Relaxed structures from a DFT study of an O vacancy near the interface of amorphous Al2O3 on amorphous SiO2

They can include metastable forms and reference structures, such as a clean host or a free molecule. Learned potentials proposed many of the starting structures, and made any amorphous part.

A periodic cell (Al52O147Si35, charge +2), relaxed in r2SCAN:
234
Lattice="11 0 0 0 11 0 0 0 24.3453" pbc="T T T"
Al 2.468 8.32 0.039
Al 5.388 0.969 0.123
Al 2.575 2.921 0.135
O 2.933 6.289 0.163
Si 7.233 7.397 0.222
O 4.278 8.614 0.307
O 1.157 1.944 0.445
Si 9.032 5.145 0.44
O 4.111 2.137 0.541
Al 6.11 4.771 0.526
O 2.491 10.192 0.669
Al 1.03 0.18 0.752
Al 10.627 2.813 0.878
O 6.162 6.503 1.119
O 9.518 1.573 1.196
O 7.769 4.339 1.154
Al 9.967 7.722 1.224
O 8.204 8.27 1.25
Al 3.993 9.874 1.64
O 5.21 0.147 1.726
O 9.668 6.008 1.716
O 1.897 7.888 1.68
O 2.7 3.785 1.768
Al 2.458 6.209 1.906
O 5.531 4.063 2.017
Al 4.231 2.961 2.18
O 0.017 3.6 2.437
O 0.742 10.83 2.506
Al 8.563 1.282 2.554
O 10.585 8.529 2.599
Al 5.486 6.781 2.815
O 5.873 8.477 2.798
Al 1.389 9.14 2.849
Al 7.493 9.106 2.764
O 7.576 10.843 2.766
Al 7.19 4.091 2.964
O 7.143 2.259 3.131
Al 10.36 5.129 3.126
O 3.768 6.412 3.115
Al 5.975 0.833 3.232
Al 1.607 3.676 3.24
O 1.344 5.558 3.2
O 3.195 9.732 3.216
O 4.473 1.958 3.615
O 8.792 4.327 3.789
O 6.41 5.603 3.832
Al 0.381 0.836 3.884
O 9.682 1.381 3.956
O 1.659 2.011 3.99
O 8.461 8.561 4.155
Al 10.282 8.036 4.308
O 2.915 4.009 4.431
O 10.139 6.304 4.43
O 1.074 8.513 4.494
O 5.626 10.726 4.619
Al 2.923 5.758 4.667
Al 3.953 10.108 4.763
Al 3.238 2.277 4.977
Al 9.419 2.48 5.327
O 10.778 3.596 5.442
O 0.342 10.88 5.423
Al 9.112 5.204 5.455
O 3.096 0.467 5.597
Al 6.146 5.95 5.596
O 4.33 5.781 5.749
O 6.019 7.798 5.735
Al 7.768 8.154 5.726
O 3.571 8.691 5.77
O 7.905 6.391 5.996
Al 1.884 8.283 6.004
O 8.371 3.642 6.184
O 1.893 6.54 6.188
O 10.039 8.485 6.165
Al 6.419 10.944 6.194
Al 9.834 10.441 6.36
O 6.572 1.58 6.498
O 7.968 9.923 6.535
Al 1.685 0.126 6.57
O 9.577 1.245 6.623
O 3.532 2.933 6.71
O 6.03 4.568 6.879
O 10.119 5.6 6.987
Al 4.832 8.232 7.01
Al 6.973 3.114 7.058
Al 10.893 4.054 7.108
Al 4.289 4.585 7.144
O 5.396 9.985 7.168
O 1.583 9.508 7.37
Al 10.118 7.252 7.524
O 1.252 1.423 7.693
O 1.514 4.245 7.671
Al 1.884 5.956 7.949
Al 2.469 2.809 8.207
O 3.654 5.947 8.244
O 9.957 10.514 8.222
Al 10.477 1.309 8.252
O 10.056 3.103 8.421
O 6.022 7.782 8.423
O 8.736 7.995 8.368
Al 8.409 9.715 8.421
O 0.574 7.099 8.55
O 3.819 8.817 8.675
O 7.126 3.082 8.884
Al 5.413 9.644 8.882
O 4.171 3.679 9.024
Al 7.446 6.944 9.024
Al 2.208 9.319 9.073
O 8.344 5.491 9.162
Al 8.7 3.862 9.269
O 7.079 10.11 9.443
O 4.914 0.223 9.68
O 1.874 2.729 9.912
Al 5.719 3.531 9.893
O 1.86 5.455 9.916
Al 3.774 5.361 10.002
O 2.234 10.828 10.002
O 10.728 1.177 10.196
Al 0.619 6.815 10.409
Al 6.505 0.526 10.522
O 5.627 5.183 10.515
O 1.818 8.165 10.499
O 8.146 1.065 10.591
Al 1.495 1.275 10.822
O 7.339 7.352 10.793
O 10.095 7.564 10.895
O 9.267 3.384 11.011
Si 9.48 1.64 11.142
Al 1.566 4.06 11.128
O 4.029 6.85 11.121
Al 3.859 10.828 11.052
O 5.891 2.425 11.273
Al 5.797 6.666 11.529
O 3.235 4.155 11.72
Si 8.755 7.318 11.721
Si 2.964 7.976 11.686
O 3.75 9.31 11.846
O 5.678 10.88 11.941
O 0.76 5.529 12.021
O 2.891 0.936 12.061
O 0.888 2.616 12.205
O 8.815 5.792 12.238
Si 8.931 4.257 12.478
O 9.76 1.36 12.695
Si 6.19 2.859 12.861
O 7.516 3.728 12.917
O 2.184 7.462 12.992
O 8.438 8.273 12.98
O 5.996 7.324 13.101
Si 3.469 3.922 13.331
Si 10.782 2.412 13.439
Si 1.413 6.103 13.45
Si 5.82 0.042 13.549
O 10.053 3.849 13.534
O 5.083 3.886 13.452
Si 3.013 0.95 13.713
O 6.471 1.528 13.726
Si 7.064 8.246 13.902
O 3.007 2.533 14.037
O 2.544 5.064 14.016
O 6.631 9.807 14.127
O 4.335 0.167 14.164
O 1.778 0.171 14.371
O 0.295 6.428 14.536
O 0.056 1.912 14.918
O 7.334 7.675 15.37
Si 0.873 0.686 15.632
Si 10.849 6.543 16.106
O 10.972 10.508 16.201
O 9.65 5.498 16.406
O 10.321 8.042 16.411
O 1.801 1.286 16.777
Si 6.912 7.836 16.933
O 1.126 6.204 17.017
O 5.395 7.311 17.115
Si 10.627 9.357 17.305
O 7.081 9.422 17.351
O 1.667 3.717 17.604
O 8.199 1.152 17.675
Si 8.814 5.517 17.812
O 7.74 6.719 17.754
O 3.203 8.308 17.852
O 8.221 3.994 17.994
Si 1.855 2.207 18.104
Si 1.857 5.244 18.091
O 3.418 5.675 18.055
Si 4.219 7.088 18.181
O 9.41 9.88 18.204
Si 7.959 10.566 18.168
O 0.761 9.008 18.375
Si 8.038 2.503 18.645
O 3.293 2.011 18.818
Si 2.251 9.004 18.949
O 9.813 6.054 18.968
O 0.735 1.703 19.186
O 2.691 10.519 19.171
O 6.546 2.285 19.265
O 1.195 5.338 19.576
O 7.264 10.755 19.624
O 4.721 7.183 19.736
Si 3.343 0.792 19.894
O 9.076 2.422 19.906
Si 6.344 0.968 20.21
Si 10.764 5.754 20.246
O 4.834 0.452 20.279
O 2.406 8.149 20.318
Si 0.794 1.345 20.791
Si 3.732 7.496 20.995
O 9.877 4.686 21.064
O 10.976 0.035 21.238
O 2.38 1.184 21.156
Si 9.633 3.133 21.267
O 0.066 6.864 21.349
O 0.097 2.532 21.631
O 6.674 1.359 21.712
O 3.426 6.182 21.88
O 4.448 8.57 21.974
O 9.945 8.948 22.233
O 8.597 2.889 22.487
Si 0.086 7.852 22.617
Si 10.161 10.507 22.557
O 8.752 0.266 22.773
Si 7.772 1.54 22.865
O 1.593 8.357 22.918
O 2.574 4.034 23.207
Si 3.51 5.337 23.251
Si 5.139 9.104 23.304
O 5.169 10.68 23.365
O 6.582 8.367 23.498
O 5.042 4.886 23.562
O 8.14 6.212 23.892
O 10.957 10.562 23.947
O 10.613 7.273 24.063
O 6.917 1.735 24.227
O 10.149 4.177 24.244

A periodic cell (Al52O147Si35, charge +1, net moment 1 μB), relaxed in r2SCAN:
234
Lattice="11 0 0 0 11 0 0 0 24.3453" pbc="T T T"
Al 2.403 8.373 0.036
Al 5.366 0.996 0.14
Al 2.524 2.917 0.142
O 2.887 6.339 0.198
Si 7.13 7.415 0.264
O 1.078 1.953 0.373
Si 8.922 5.155 0.409
O 4.208 8.681 0.372
O 4.09 2.159 0.528
Al 6.024 4.813 0.581
O 2.4 10.274 0.579
Al 0.908 0.207 0.719
Al 10.545 2.811 0.832
O 7.677 4.345 1.146
O 9.467 1.541 1.163
O 6.071 6.538 1.192
Al 9.855 7.766 1.223
O 8.088 8.292 1.289
Al 3.844 10.009 1.594
O 9.569 6.038 1.65
O 1.844 7.973 1.686
O 5.15 0.184 1.753
O 2.663 3.733 1.772
Al 2.394 6.297 1.936
O 5.466 4.103 2.082
Al 4.191 2.956 2.186
O 10.949 3.545 2.396
Al 8.524 1.256 2.537
O 0.651 10.852 2.471
O 10.485 8.555 2.602
O 7.505 10.834 2.778
Al 5.437 6.76 2.922
Al 7.408 9.094 2.854
Al 1.265 9.177 2.857
Al 7.155 4.096 2.989
Al 10.34 5.148 2.994
O 1.204 5.543 3
O 5.81 8.446 3.005
O 7.117 2.262 3.117
Al 1.542 3.69 3.202
O 3.693 6.428 3.191
O 3.087 9.854 3.171
Al 5.952 0.857 3.262
O 4.457 1.994 3.641
O 8.787 4.348 3.693
Al 0.364 0.878 3.863
O 9.632 1.319 3.938
O 1.698 1.995 3.885
O 6.387 5.6 3.938
O 8.368 8.525 4.203
O 10.12 6.289 4.316
Al 10.188 8.017 4.318
O 2.794 4.068 4.446
O 0.984 8.513 4.485
Al 3.9 10.236 4.674
O 5.6 10.818 4.71
Al 3.014 5.764 4.788
Al 3.193 2.335 4.981
Al 9.429 2.372 5.347
Al 9.133 5.164 5.332
O 10.886 3.326 5.381
O 0.344 10.889 5.393
O 3.071 0.52 5.591
O 3.527 8.761 5.601
O 4.397 5.747 5.842
Al 6.222 5.921 5.753
Al 7.897 8.176 5.897
O 8.368 3.603 6.047
O 8.022 6.366 6.025
Al 1.829 8.305 5.968
O 1.97 6.572 6.17
O 6.113 7.706 6.192
O 9.894 8.425 6.15
Al 6.416 0.009 6.311
Al 9.848 10.399 6.346
O 7.975 10.009 6.527
Al 1.667 0.155 6.555
O 9.564 1.195 6.655
O 3.533 2.946 6.686
O 10.289 5.443 6.722
O 6.575 1.608 6.793
Al 4.662 8.413 6.88
Al 10.993 3.897 7.01
O 6.093 4.569 7.003
Al 7.129 3.162 7.184
Al 4.328 4.54 7.263
O 1.631 9.522 7.33
O 5.476 9.931 7.267
Al 9.77 6.835 7.633
O 1.276 1.431 7.685
O 1.548 4.211 7.686
Al 1.817 5.927 7.911
O 10.048 10.455 8.178
Al 10.51 1.28 8.29
Al 2.525 2.791 8.257
O 3.543 5.848 8.349
O 8.557 8.072 8.297
O 10.114 3.083 8.369
Al 8.451 9.81 8.399
O 0.397 6.966 8.466
O 3.861 8.678 8.504
O 8.711 5.72 8.768
O 7.384 3.352 8.978
O 4.247 3.584 8.972
Al 2.313 9.362 9.015
Al 5.481 9.5 9.018
Al 9.01 4.076 9.365
Al 7.64 6.997 9.362
O 7.119 10.204 9.359
O 6.069 7.823 9.58
O 4.906 0.064 9.706
Al 5.826 3.641 9.825
O 1.888 2.712 9.939
O 2.332 10.824 9.992
O 10.81 0.976 10.129
Al 3.696 5.314 10.136
O 1.699 5.46 10.113
Al 0.592 6.879 10.252
O 1.829 8.19 10.317
O 5.586 5.26 10.429
Al 6.5 0.556 10.479
O 8.18 0.935 10.623
Al 1.539 1.228 10.831
O 9.85 4.378 10.887
O 5.925 2.383 11.078
O 3.94 6.838 11.141
O 7.719 6.793 11.097
O 10.225 7.457 11.115
Al 3.917 10.805 11.136
Si 9.575 1.383 11.171
Al 1.469 3.974 11.249
Al 5.798 6.944 11.238
O 3.281 4.152 11.649
Si 2.87 7.961 11.626
O 3.648 9.29 11.878
O 5.704 10.913 11.947
O 3.012 0.983 12.078
Si 8.981 7.183 12.095
O 0.882 2.379 12.202
O 7.662 3.935 12.195
Si 9.215 4.402 12.399
Si 6.448 2.969 12.564
O 0.884 5.013 12.556
O 9.951 0.83 12.668
O 1.929 7.412 12.793
O 5.966 7.744 12.799
O 9.207 5.884 13.021
O 8.5 8.39 13.044
Si 3.696 4.053 13.242
O 5.309 3.881 13.265
Si 10.727 2.098 13.375
Si 6.035 0.267 13.498
O 6.863 1.681 13.455
O 9.822 3.411 13.502
Si 1.618 6.002 13.571
Si 3.188 1.149 13.713
Si 7.029 8.438 13.792
O 3.075 2.739 13.978
O 3.073 5.346 13.995
O 6.79 10.026 14.139
O 4.615 0.582 14.192
O 2.085 0.249 14.453
O 0.658 6.375 14.784
O 0.084 1.726 14.885
O 7.077 7.73 15.241
Si 1.026 0.638 15.622
Si 10.972 6.518 16.225
O 0.229 10.368 16.158
O 10.327 7.991 16.435
O 9.799 5.422 16.459
O 1.808 1.333 16.821
Si 6.877 7.843 16.843
O 5.399 7.299 17.216
O 1.142 6.305 17.303
Si 10.676 9.329 17.273
O 7.096 9.418 17.297
O 8.156 1.183 17.619
O 7.797 6.723 17.562
O 1.737 3.767 17.659
Si 8.837 5.513 17.772
O 3.22 8.352 17.923
O 8.19 4.01 17.976
Si 1.874 2.244 18.135
O 9.441 9.969 18.07
Si 7.96 10.584 18.089
Si 1.873 5.255 18.266
O 3.428 5.713 18.284
Si 4.231 7.134 18.289
O 0.716 8.97 18.438
Si 8.007 2.514 18.61
O 3.305 2.004 18.854
O 9.752 6.063 19
Si 2.206 8.999 18.996
O 0.745 1.764 19.218
O 6.519 2.278 19.246
O 2.598 10.522 19.267
O 7.275 10.755 19.561
O 1.122 5.221 19.712
O 4.742 7.285 19.84
Si 3.325 0.787 19.928
O 9.049 2.418 19.874
O 4.824 0.391 20.238
Si 6.328 0.94 20.165
Si 10.68 5.726 20.286
O 2.348 8.109 20.346
Si 0.798 1.405 20.817
O 9.734 4.695 21.087
Si 3.683 7.52 21.053
O 2.384 1.237 21.197
Si 9.575 3.127 21.248
O 10.977 0.095 21.26
O 0.004 6.825 21.391
O 0.062 2.59 21.628
O 6.622 1.325 21.68
O 3.393 6.191 21.914
O 4.312 8.619 22.061
O 9.921 8.968 22.119
O 8.548 2.849 22.463
Si 10.115 10.51 22.518
Si 0.017 7.87 22.604
O 8.689 0.232 22.724
Si 7.719 1.51 22.832
O 1.527 8.35 22.922
O 2.504 4.069 23.246
Si 3.444 5.364 23.296
Si 5.062 9.142 23.356
O 5.112 10.715 23.391
O 6.486 8.377 23.527
O 4.973 4.906 23.61
O 8.005 6.23 23.894
O 10.85 10.518 23.942
O 10.485 7.361 24.049
O 6.898 1.717 24.211
O 10.037 4.183 24.218

A periodic cell (Al52O147Si35, charge +2), relaxed in HSE06:
234
Lattice="11 0 0 0 11 0 0 0 24.3453" pbc="T T T"
Al 2.448 8.338 0.044
Al 5.398 0.979 0.113
Al 2.571 2.915 0.142
O 2.927 6.3 0.183
Si 7.22 7.407 0.251
O 4.25 8.651 0.319
O 1.14 1.952 0.441
O 4.115 2.137 0.533
Al 6.095 4.791 0.546
Si 9.012 5.154 0.455
O 2.445 10.216 0.663
Al 0.979 0.196 0.758
Al 10.617 2.822 0.892
O 6.149 6.516 1.143
O 9.537 1.565 1.232
O 7.75 4.353 1.169
Al 9.959 7.725 1.231
O 8.2 8.274 1.27
Al 3.942 9.933 1.618
O 5.204 0.159 1.721
O 9.664 6.013 1.721
O 1.89 7.911 1.686
O 2.698 3.75 1.777
Al 2.46 6.245 1.923
O 5.522 4.061 2.026
Al 4.231 2.948 2.179
O 0.017 3.612 2.444
O 0.724 10.841 2.518
Al 8.56 1.283 2.574
O 10.583 8.527 2.607
Al 5.489 6.782 2.844
Al 7.504 9.107 2.791
O 7.571 10.845 2.78
O 5.907 8.459 2.855
Al 1.377 9.157 2.854
Al 7.179 4.092 2.973
O 7.137 2.259 3.131
Al 10.35 5.13 3.13
O 3.768 6.425 3.129
Al 5.971 0.832 3.233
Al 1.611 3.683 3.237
O 1.356 5.562 3.196
O 3.187 9.76 3.209
O 4.464 1.952 3.616
O 8.783 4.34 3.788
O 6.398 5.589 3.847
Al 0.371 0.847 3.897
O 9.672 1.385 3.979
O 1.644 2.023 4.005
O 8.479 8.572 4.177
Al 10.289 8.033 4.319
O 2.91 4.01 4.434
O 10.149 6.3 4.436
O 1.077 8.522 4.497
O 5.621 10.735 4.626
Al 2.928 5.756 4.671
Al 3.948 10.122 4.757
Al 3.228 2.282 4.978
Al 9.414 2.473 5.354
O 0.34 10.883 5.429
O 10.751 3.611 5.455
Al 9.12 5.194 5.457
O 3.09 0.474 5.597
Al 6.147 5.941 5.608
Al 7.769 8.145 5.734
O 4.33 5.773 5.752
O 6.023 7.785 5.763
O 3.577 8.706 5.767
O 7.909 6.385 5.988
Al 1.892 8.293 6.005
O 8.362 3.639 6.188
O 1.902 6.55 6.189
O 10.058 8.485 6.177
Al 6.425 10.943 6.196
Al 9.842 10.433 6.372
O 6.587 1.574 6.499
O 7.974 9.917 6.54
Al 1.683 0.132 6.572
O 9.581 1.237 6.636
O 3.523 2.937 6.713
O 6.023 4.561 6.88
O 10.114 5.603 6.996
Al 4.833 8.247 7.016
Al 6.966 3.11 7.061
Al 10.88 4.056 7.121
Al 4.285 4.582 7.145
O 5.41 9.987 7.176
O 1.593 9.515 7.372
Al 10.125 7.252 7.527
O 1.251 1.426 7.696
O 1.503 4.248 7.673
Al 1.884 5.956 7.944
Al 2.462 2.817 8.207
O 3.649 5.941 8.241
O 9.958 10.508 8.226
Al 10.478 1.305 8.256
O 10.046 3.099 8.425
O 6.028 7.792 8.443
O 8.739 7.99 8.366
Al 8.411 9.709 8.418
O 0.577 7.092 8.553
O 3.828 8.816 8.659
O 7.117 3.082 8.884
Al 5.43 9.631 8.888
O 4.17 3.681 9.025
Al 7.452 6.945 9.031
Al 2.225 9.325 9.071
O 8.332 5.484 9.159
Al 8.689 3.859 9.268
O 7.092 10.102 9.449
O 4.929 0.209 9.682
O 1.879 2.73 9.912
Al 5.714 3.531 9.897
O 1.866 5.452 9.92
Al 3.776 5.361 9.993
O 2.246 10.831 9.999
O 10.732 1.175 10.188
Al 0.632 6.813 10.411
Al 6.516 0.515 10.52
O 5.623 5.184 10.51
O 1.828 8.167 10.491
O 8.151 1.069 10.572
Al 1.5 1.275 10.818
O 7.349 7.34 10.799
O 10.105 7.548 10.902
O 9.263 3.376 11.009
Al 3.868 10.828 11.049
Si 9.483 1.639 11.128
Al 1.58 4.057 11.132
O 4.033 6.846 11.114
O 5.899 2.429 11.276
Al 5.799 6.662 11.523
O 3.245 4.146 11.724
Si 8.764 7.301 11.725
Si 2.974 7.974 11.676
O 3.766 9.303 11.823
O 5.681 10.888 11.939
O 0.783 5.523 12.028
O 2.896 0.929 12.057
O 0.887 2.602 12.194
O 8.827 5.775 12.232
Si 8.934 4.242 12.478
O 9.759 1.347 12.678
Si 6.198 2.854 12.863
O 7.52 3.725 12.922
O 2.197 7.464 12.983
O 8.442 8.25 12.986
O 5.995 7.321 13.09
Si 3.48 3.919 13.332
Si 10.782 2.393 13.423
Si 1.438 6.104 13.449
Si 5.83 0.043 13.545
O 10.058 3.829 13.526
O 5.091 3.874 13.458
Si 3.023 0.949 13.707
O 6.483 1.524 13.725
Si 7.061 8.238 13.894
O 3.009 2.53 14.028
O 2.572 5.071 14.014
O 6.64 9.803 14.107
O 4.347 0.172 14.16
O 1.796 0.163 14.366
O 0.325 6.425 14.538
O 0.054 1.884 14.895
O 7.306 7.673 15.365
Si 0.886 0.677 15.617
Si 10.869 6.54 16.102
O 0.003 10.495 16.195
O 9.663 5.504 16.396
O 10.35 8.038 16.408
O 1.806 1.301 16.752
Si 6.904 7.832 16.93
O 1.137 6.193 17.017
O 5.392 7.307 17.137
O 7.082 9.417 17.342
Si 10.643 9.354 17.3
O 8.192 1.151 17.644
O 1.662 3.715 17.619
O 7.741 6.714 17.734
Si 8.814 5.516 17.792
O 3.196 8.287 17.864
O 8.218 3.992 17.956
Si 1.859 2.2 18.09
Si 1.857 5.24 18.1
O 3.419 5.663 18.074
Si 7.961 10.567 18.143
Si 4.217 7.075 18.199
O 9.413 9.886 18.172
O 0.763 9.013 18.387
Si 8.038 2.505 18.608
O 3.299 2.006 18.795
O 9.801 6.047 18.959
Si 2.255 9.001 18.954
O 0.747 1.672 19.163
O 6.55 2.288 19.236
O 2.707 10.513 19.151
O 1.182 5.349 19.575
O 7.27 10.762 19.597
O 4.714 7.172 19.753
Si 3.35 0.79 19.87
O 9.082 2.432 19.862
O 4.841 0.455 20.248
Si 6.348 0.972 20.179
Si 10.748 5.758 20.24
O 2.416 8.163 20.331
Si 0.804 1.342 20.77
Si 3.731 7.496 21.011
O 2.388 1.181 21.131
O 9.862 4.687 21.05
O 10.984 0.048 21.249
Si 9.637 3.13 21.227
O 0.047 6.86 21.35
O 0.109 2.549 21.576
O 6.67 1.36 21.681
O 3.419 6.188 21.9
O 4.451 8.563 21.993
O 9.946 8.952 22.213
O 8.613 2.864 22.449
Si 10.154 10.507 22.549
Si 0.069 7.849 22.617
O 8.739 0.252 22.748
Si 7.77 1.532 22.831
O 1.573 8.348 22.928
O 2.572 4.043 23.23
Si 3.502 5.346 23.272
Si 5.128 9.115 23.319
O 5.154 10.689 23.366
O 6.566 8.383 23.537
O 5.033 4.902 23.582
O 8.116 6.221 23.914
O 10.925 10.562 23.949
O 10.582 7.284 24.062
O 6.926 1.73 24.195
O 10.112 4.172 24.259

A periodic cell (Al52O147Si35, charge +2), relaxed in HSE06:
234
Lattice="11 0 0 0 11 0 0 0 24.3453" pbc="T T T"
Al 2.392 8.369 0.04
Al 5.377 1.005 0.128
Al 2.534 2.912 0.151
O 2.889 6.333 0.202
Si 7.146 7.426 0.289
O 1.083 1.961 0.394
Si 8.933 5.163 0.43
O 4.191 8.693 0.374
O 4.097 2.155 0.541
Al 6.041 4.822 0.596
O 2.362 10.268 0.6
Al 0.877 0.218 0.729
Al 10.556 2.823 0.852
O 9.505 1.541 1.211
O 7.689 4.362 1.179
O 6.078 6.549 1.2
Al 9.878 7.756 1.224
O 8.115 8.283 1.319
Al 3.832 10.041 1.57
O 9.601 6.03 1.671
O 1.842 7.963 1.691
O 5.162 0.189 1.75
O 2.674 3.728 1.783
Al 2.407 6.297 1.931
O 5.482 4.098 2.091
Al 4.205 2.955 2.189
O 10.971 3.576 2.409
O 0.65 10.867 2.493
Al 8.536 1.264 2.562
O 10.505 8.549 2.604
Al 1.277 9.193 2.841
O 7.518 10.843 2.796
Al 5.455 6.771 2.915
Al 7.447 9.101 2.869
Al 7.16 4.103 2.998
Al 10.351 5.15 3.031
O 5.869 8.436 3.048
O 7.127 2.266 3.135
O 1.252 5.556 3.065
Al 1.565 3.698 3.211
O 3.713 6.446 3.167
O 3.102 9.869 3.165
Al 5.963 0.858 3.256
O 4.454 1.984 3.644
O 8.79 4.346 3.734
Al 0.362 0.888 3.879
O 1.677 2.021 3.94
O 6.387 5.607 3.937
O 9.638 1.343 3.969
O 8.424 8.582 4.238
O 10.122 6.303 4.34
Al 10.217 8.029 4.323
O 2.833 4.069 4.443
O 0.99 8.566 4.491
Al 2.997 5.782 4.728
Al 3.906 10.28 4.66
O 5.612 10.827 4.72
Al 3.202 2.354 4.99
Al 9.419 2.428 5.346
O 10.85 3.419 5.403
Al 9.126 5.191 5.359
O 0.351 10.91 5.423
O 3.086 0.554 5.607
O 3.556 8.829 5.631
Al 6.192 5.962 5.726
O 4.363 5.802 5.818
Al 7.9 8.181 5.894
O 7.991 6.381 6.026
Al 1.863 8.361 5.955
O 8.366 3.636 6.102
O 1.96 6.617 6.118
O 6.115 7.746 6.192
O 9.923 8.403 6.205
Al 6.447 0.021 6.299
Al 9.859 10.432 6.361
Al 1.68 0.198 6.567
O 9.571 1.23 6.65
O 8.011 10.018 6.555
O 3.513 2.993 6.712
O 6.572 1.623 6.759
O 10.26 5.51 6.772
Al 4.7 8.487 6.902
Al 10.96 3.962 7.032
O 6.045 4.601 6.952
Al 7.05 3.193 7.136
Al 4.296 4.601 7.233
O 1.667 9.563 7.343
O 5.575 9.959 7.329
Al 9.87 6.97 7.616
O 1.277 1.477 7.698
O 1.515 4.264 7.718
Al 1.829 5.983 7.819
Al 10.505 1.319 8.248
O 10.061 10.498 8.197
Al 2.508 2.851 8.27
O 3.525 5.91 8.328
O 8.603 8.077 8.344
O 10.082 3.118 8.373
Al 8.473 9.823 8.419
O 0.482 7.029 8.459
O 3.917 8.746 8.533
O 7.257 3.424 8.931
O 8.825 5.714 8.948
O 4.196 3.663 9.007
Al 2.36 9.411 9.015
Al 5.555 9.529 9.067
Al 8.888 4.017 9.297
Al 7.688 6.999 9.39
O 7.213 10.214 9.488
O 6.119 7.838 9.583
O 4.967 0.107 9.73
Al 5.758 3.673 9.875
O 1.907 2.74 9.979
O 2.344 10.869 10.001
O 10.773 1.176 10.107
Al 3.696 5.383 10.114
O 1.727 5.483 10.175
Al 0.668 6.939 10.24
O 8.165 1.332 10.334
O 1.869 8.255 10.323
O 5.577 5.3 10.448
Al 6.561 0.622 10.491
Al 1.549 1.248 10.85
Si 9.524 1.689 11.014
O 9.501 3.482 11.024
O 10.245 7.471 11.048
O 7.72 6.795 11.119
O 3.958 6.891 11.133
O 5.922 2.474 11.178
Al 5.811 6.973 11.238
Al 3.957 10.837 11.152
Al 1.593 3.979 11.28
Si 2.886 7.995 11.642
O 3.326 4.165 11.727
O 3.651 9.33 11.914
Si 9.025 7.158 12.043
O 5.773 10.951 11.95
O 3.034 1.003 12.089
O 0.84 2.294 12.244
O 9.637 1.141 12.511
O 0.855 4.941 12.536
O 7.551 4.008 12.553
Si 9.123 4.236 12.583
Si 6.346 2.977 12.719
O 1.902 7.362 12.733
O 9.373 5.774 12.779
O 5.989 7.764 12.791
O 8.557 8.271 13.097
Si 3.624 4.037 13.347
Si 10.68 2.04 13.405
Si 6.051 0.238 13.527
O 6.829 1.674 13.538
O 5.22 3.855 13.451
Si 1.537 5.981 13.553
Si 3.183 1.111 13.736
O 9.895 3.412 13.693
Si 7.061 8.402 13.803
O 3.002 2.693 14.024
O 2.954 5.318 14.066
O 6.85 10.002 14.115
O 4.614 0.531 14.188
O 2.103 0.174 14.45
O 0.523 6.404 14.7
O 10.93 1.376 14.81
O 7.066 7.698 15.242
Si 1.026 0.499 15.62
Si 10.922 6.483 16.195
O 0.381 10.194 16.234
O 9.753 5.387 16.427
O 10.274 7.936 16.486
O 1.718 1.382 16.735
Si 6.861 7.823 16.846
O 1.153 6.242 17.185
O 5.369 7.325 17.202
Si 10.684 9.242 17.342
O 7.123 9.392 17.276
O 8.139 1.161 17.589
O 7.749 6.678 17.553
O 1.714 3.75 17.663
Si 8.802 5.481 17.752
O 8.156 3.982 17.939
O 3.179 8.317 17.944
Si 1.839 2.219 18.095
O 9.461 9.982 18.056
Si 7.967 10.568 18.07
Si 1.866 5.248 18.221
O 3.42 5.694 18.242
Si 4.214 7.115 18.281
O 0.671 8.842 18.538
Si 7.986 2.49 18.579
O 3.284 1.942 18.763
O 9.728 6.04 18.962
Si 2.183 8.955 19.036
O 0.729 1.722 19.18
O 6.505 2.249 19.22
O 2.545 10.494 19.236
O 7.268 10.733 19.531
O 1.113 5.283 19.66
O 9.041 2.412 19.826
O 4.745 7.242 19.824
Si 3.305 0.757 19.869
Si 6.309 0.909 20.129
O 4.804 0.36 20.176
Si 10.665 5.739 20.252
O 2.387 8.11 20.397
Si 0.794 1.384 20.782
O 9.748 4.683 21.046
O 2.386 1.238 21.138
Si 3.724 7.494 21.062
Si 9.57 3.119 21.197
O 10.997 0.075 21.265
O 10.97 6.833 21.367
O 6.6 1.28 21.648
O 0.051 2.572 21.576
O 3.424 6.173 21.926
O 4.375 8.58 22.065
O 9.912 8.967 22.136
O 8.528 2.846 22.4
Si 10.117 10.51 22.515
Si 10.999 7.856 22.6
O 8.698 0.245 22.697
Si 7.709 1.506 22.781
O 1.504 8.331 22.939
O 2.518 4.062 23.26
Si 3.459 5.354 23.308
Si 5.068 9.143 23.37
O 5.074 10.715 23.405
O 4.981 4.898 23.637
O 6.505 8.417 23.583
O 8.004 6.231 23.922
O 10.832 10.527 23.948
O 10.464 7.331 24.041
O 6.904 1.715 24.168
O 10.019 4.169 24.229
